Relaxed structures: AgIn4AlSe8

One point defect at a time was put into AgIn4AlSe8: Se vacancy (next to 1 Al and 2 In); H interstitial; O interstitial. The perfect cell has 28 atoms. Its lattice was held, and the atoms relaxed.

AgIn4AlSe8 (P-42m), relaxed in r2SCAN+D4:
{"group": "P-42m", "cell": {"a": 5.809, "c": 11.585}, "sites": [["Ag", "1a", 0, 0, 0], ["Al", "1b", 0.5, 0.5, 0.5], ["In", "4m", 0, 0.5, 0.2536], ["Se", "4n", 0.2436, 0.2436, 0.6009], ["Se", "4n", 0.2709, 0.2709, 0.1228]]}

A neutral Se vacancy (next to 1 Al and 2 In) in AgIn4AlSe8 (P-42m), 28-atom cell, relaxed in r2SCAN:
27
Lattice="-5.8377 5.8377 0 -5.8377 -5.8377 0 5.8377 0 11.7061" pbc="T T T"
Ag -0.193 -0.134 0.145
Se -4.62 -1.768 1.292
Se -4.175 4.445 1.607
Se -1.928 1.252 1.655
Se -6.866 1.906 1.869
In -2.267 -1.322 2.243
In -8.555 0.211 2.95
In -6.021 -3.165 2.96
In -5.011 2.878 3.654
Se -4.346 -4.378 4.646
Se -7.234 -1.414 4.613
Se -1.372 -1.424 4.683
Al -3.14 3.11 5.695
Al -2.895 -2.848 5.828
Se -4.456 -1.368 6.942
Se -1.699 1.538 6.891
Se -1.432 -4.331 7.066
Se 1.328 -1.293 7.103
In -0.132 2.964 8.543
In -3.054 0.071 8.679
In 2.878 0.104 8.735
In -0.052 -2.82 8.797
Se 1.496 1.751 10.141
Se -1.611 -1.375 10.246
Se -1.666 4.251 10.177
Se -4.467 1.485 10.285
Ag -0.029 0.237 11.664

A neutral Se vacancy (next to 1 Al and 2 In) in AgIn4AlSe8 (P-42m), 28-atom cell, relaxed in PBEsol:
27
Lattice="-5.7803 5.7803 0 -5.7803 -5.7803 0 5.7803 0 11.43" pbc="T T T"
Ag -0.26 -0.142 0.17
Se -4.517 -1.763 1.151
Se -4.14 4.366 1.485
Se -1.954 1.353 1.571
Se -6.782 1.854 1.763
In -2.159 -1.275 2.088
In -5.951 -3.063 2.861
In -8.496 0.208 2.856
In -4.962 2.813 3.544
Se -4.352 -4.355 4.55
Se -7.145 -1.346 4.545
Se -1.314 -1.385 4.553
Al -3.109 3.067 5.562
Al -2.857 -2.819 5.673
Se -1.654 1.478 6.727
Se -4.438 -1.325 6.754
Se -1.38 -4.321 6.884
Se 1.273 -1.256 6.935
In -0.114 2.923 8.367
In -3.041 0.063 8.521
In -0.068 -2.795 8.637
In 2.852 0.099 8.554
Se 1.54 1.78 9.987
Se -1.707 4.141 10.006
Se -1.641 -1.397 10.113
Se -4.441 1.462 10.157
Ag 0.001 0.21 11.341

A neutral Se vacancy (next to 1 Al and 2 In) in AgIn4AlSe8 (P-42m), 28-atom cell, relaxed in r2SCAN+D4:
27
Lattice="-5.809 5.809 0 -5.809 -5.809 0 5.809 0 11.5848" pbc="T T T"
Ag -0.227 -0.14 0.168
Se -4.584 -1.753 1.256
Se -1.955 1.294 1.631
Se -4.155 4.404 1.562
Se -6.835 1.89 1.828
In -2.231 -1.298 2.186
In -5.994 -3.128 2.922
In -8.525 0.208 2.906
In -4.982 2.832 3.606
Se -4.338 -4.359 4.602
Se -7.198 -1.389 4.578
Se -1.345 -1.408 4.624
Al -3.124 3.084 5.637
Al -2.873 -2.829 5.758
Se -1.678 1.515 6.82
Se -4.437 -1.344 6.856
Se -1.406 -4.316 6.984
Se 1.313 -1.284 7.032
In -0.122 2.951 8.457
In -3.038 0.064 8.607
In 2.871 0.106 8.65
In -0.048 -2.811 8.728
Se 1.517 1.767 10.056
Se -1.682 4.201 10.09
Se -1.619 -1.392 10.177
Se -4.445 1.467 10.221
Ag -0.027 0.24 11.518

A neutral H interstitial in AgIn4AlSe8 (P-42m), 28-atom cell, relaxed in r2SCAN:
29
Lattice="-5.8377 5.8377 0 -5.8377 -5.8377 0 5.8377 0 11.7061" pbc="T T T"
Ag -0.201 -0.302 0.363
Se -4.24 -1.646 1.385
Se -7.383 1.497 1.385
Se -1.618 1.561 1.393
Se -4.176 4.119 1.393
In -5.814 -2.986 2.913
In -8.723 -0.077 2.913
In -2.909 -0.072 2.921
In -5.809 2.828 2.921
Se -4.396 -4.496 4.589
Se -7.235 -1.498 4.61
Se -1.407 -1.508 4.598
Se -4.385 1.352 4.627
Al -2.905 -3.005 5.743
Al -2.887 2.85 5.765
Se -1.417 -4.479 6.949
Se -4.378 -1.518 6.949
Se 1.486 -1.488 6.966
Se -1.387 1.386 6.966
In -0.055 -2.897 8.581
In -2.797 -0.156 8.581
In 2.936 -0.037 8.666
In 0.063 2.836 8.666
Se -4.421 1.316 10.138
Se -1.527 -1.628 10.241
Se 1.618 1.517 10.217
Se -1.518 4.219 10.171
H -3.378 2.359 10.367
Ag 0.056 -0.044 11.669

A neutral H interstitial in AgIn4AlSe8 (P-42m), 28-atom cell, relaxed in PBEsol:
29
Lattice="-5.7803 5.7803 0 -5.7803 -5.7803 0 5.7803 0 11.43" pbc="T T T"
Ag -0.196 -0.296 0.378
Se -4.173 -1.666 1.265
Se -7.347 1.508 1.265
Se -1.634 1.576 1.262
Se -4.105 4.046 1.262
In -5.76 -2.962 2.811
In -8.643 -0.079 2.811
In -2.88 -0.078 2.814
In -5.758 2.801 2.814
Se -4.391 -4.49 4.501
Se -7.137 -1.456 4.517
Se -1.365 -1.465 4.508
Se -4.38 1.301 4.524
Al -2.88 -2.98 5.618
Al -2.866 2.815 5.63
Se -1.372 -4.48 6.781
Se -4.381 -1.472 6.781
Se 1.421 -1.447 6.782
Se -1.347 1.321 6.782
In -0.048 -2.889 8.426
In -2.789 -0.147 8.426
In 2.889 -0.048 8.492
In 0.052 2.789 8.492
Se -4.285 1.396 10.003
Se -1.576 4.105 10.02
Se -1.558 -1.658 10.083
Se 1.627 1.527 10.07
H -3.191 2.49 10.072
Ag 0.039 -0.061 11.383

A neutral H interstitial in AgIn4AlSe8 (P-42m), 28-atom cell, relaxed in r2SCAN+D4:
29
Lattice="-5.809 5.809 0 -5.809 -5.809 0 5.809 0 11.5848" pbc="T T T"
Ag -0.198 -0.299 0.369
Se -4.204 -1.656 1.341
Se -7.365 1.505 1.341
Se -1.624 1.57 1.347
Se -4.139 4.085 1.347
In -5.785 -2.972 2.87
In -8.681 -0.076 2.87
In -2.893 -0.072 2.875
In -5.781 2.815 2.875
Se -4.385 -4.485 4.546
Se -7.191 -1.482 4.566
Se -1.391 -1.492 4.554
Se -4.374 1.335 4.579
Al -2.891 -2.991 5.685
Al -2.875 2.834 5.704
Se -1.4 -4.469 6.875
Se -4.369 -1.5 6.875
Se 1.465 -1.474 6.889
Se -1.374 1.365 6.889
In -0.055 -2.888 8.51
In -2.788 -0.155 8.51
In 2.918 -0.04 8.585
In 0.06 2.818 8.585
Se -4.376 1.332 10.071
Se 1.625 1.525 10.138
Se -1.537 4.171 10.092
Se -1.54 -1.64 10.166
H -3.326 2.383 10.258
Ag 0.054 -0.046 11.546

A neutral O interstitial in AgIn4AlSe8 (P-42m), 28-atom cell, relaxed in r2SCAN:
29
Lattice="-5.8377 5.8377 0 -5.8377 -5.8377 0 5.8377 0 11.7061" pbc="T T T"
Se -7.447 1.597 1.334
Se -4.301 4.288 1.392
Se -4.319 -1.532 1.499
Se -1.546 1.533 1.452
In -8.795 0.055 2.872
In -5.906 2.945 2.872
In -5.901 -2.886 2.985
In -2.965 0.051 2.985
Se -4.411 -4.38 4.616
Se -7.367 -1.36 4.614
Se -1.47 -1.44 4.616
Se -4.491 1.516 4.614
Al -2.907 -2.944 5.843
Al -3.217 3.204 5.77
Se -1.415 -4.435 7.024
Se -4.36 -1.49 7.099
Se 1.15 -1.163 7.064
Se -1.219 1.206 7.174
O -2.499 2.486 7.168
In 0.072 -2.978 8.702
In 2.965 -0.085 8.702
In -2.786 -0.206 8.841
In 0.193 2.773 8.841
Se -4.17 1.499 10.18
Se -1.512 4.157 10.18
Se -1.487 -1.777 10.373
Se 1.764 1.474 10.373
Ag -5.857 0.007 11.582
Ag -0.011 -0.002 11.641

A neutral O interstitial in AgIn4AlSe8 (P-42m), 28-atom cell, relaxed in PBEsol:
29
Lattice="-5.7803 5.7803 0 -5.7803 -5.7803 0 5.7803 0 11.43" pbc="T T T"
Se -7.411 1.618 1.202
Se -1.546 1.533 1.316
Se -4.204 4.191 1.273
Se -4.234 -1.559 1.379
In -8.707 0.057 2.763
In -5.85 2.913 2.763
In -5.844 -2.862 2.879
In -2.931 0.051 2.879
Se -4.399 -4.376 4.52
Se -1.418 -1.394 4.52
Se -7.259 -1.311 4.514
Se -4.482 1.466 4.514
Al -3.203 3.19 5.624
Al -2.876 -2.917 5.706
Se -1.365 -4.429 6.845
Se -4.351 -1.443 6.919
Se 1.087 -1.1 6.899
Se -1.201 1.188 6.984
O -2.492 2.479 7.041
In 0.067 -2.944 8.534
In 2.931 -0.08 8.534
In -2.756 -0.205 8.663
In 0.193 2.743 8.663
Se -4.097 1.516 10.024
Se -1.529 4.084 10.024
Se -1.502 -1.785 10.221
Se 1.772 1.49 10.221
Ag -5.773 -0.02 11.303
Ag -0.009 -0.003 11.382

A neutral O interstitial in AgIn4AlSe8 (P-42m), 28-atom cell, relaxed in r2SCAN+D4:
29
Lattice="-5.809 5.809 0 -5.809 -5.809 0 5.809 0 11.5848" pbc="T T T"
Se -7.426 1.604 1.293
Se -1.547 1.534 1.411
Se -4.255 4.243 1.352
Se -4.28 -1.542 1.455
In -8.749 0.052 2.83
In -5.874 2.927 2.83
In -5.871 -2.873 2.943
In -2.949 0.049 2.943
Se -4.397 -4.37 4.571
Se -1.452 -1.425 4.571
Se -7.318 -1.346 4.574
Se -4.476 1.496 4.574
Al -3.207 3.194 5.712
Al -2.893 -2.929 5.782
Se -1.4 -4.422 6.949
Se -4.353 -1.469 7.016
Se 1.129 -1.142 6.992
Se -1.212 1.199 7.089
O -2.494 2.481 7.114
In 0.071 -2.962 8.625
In 2.949 -0.084 8.625
In -2.774 -0.203 8.757
In 0.19 2.761 8.757
Se -4.134 1.507 10.102
Se -1.52 4.121 10.102
Se -1.496 -1.78 10.29
Se 1.767 1.483 10.29
Ag -5.822 0 11.458
Ag -0.012 -0.001 11.518
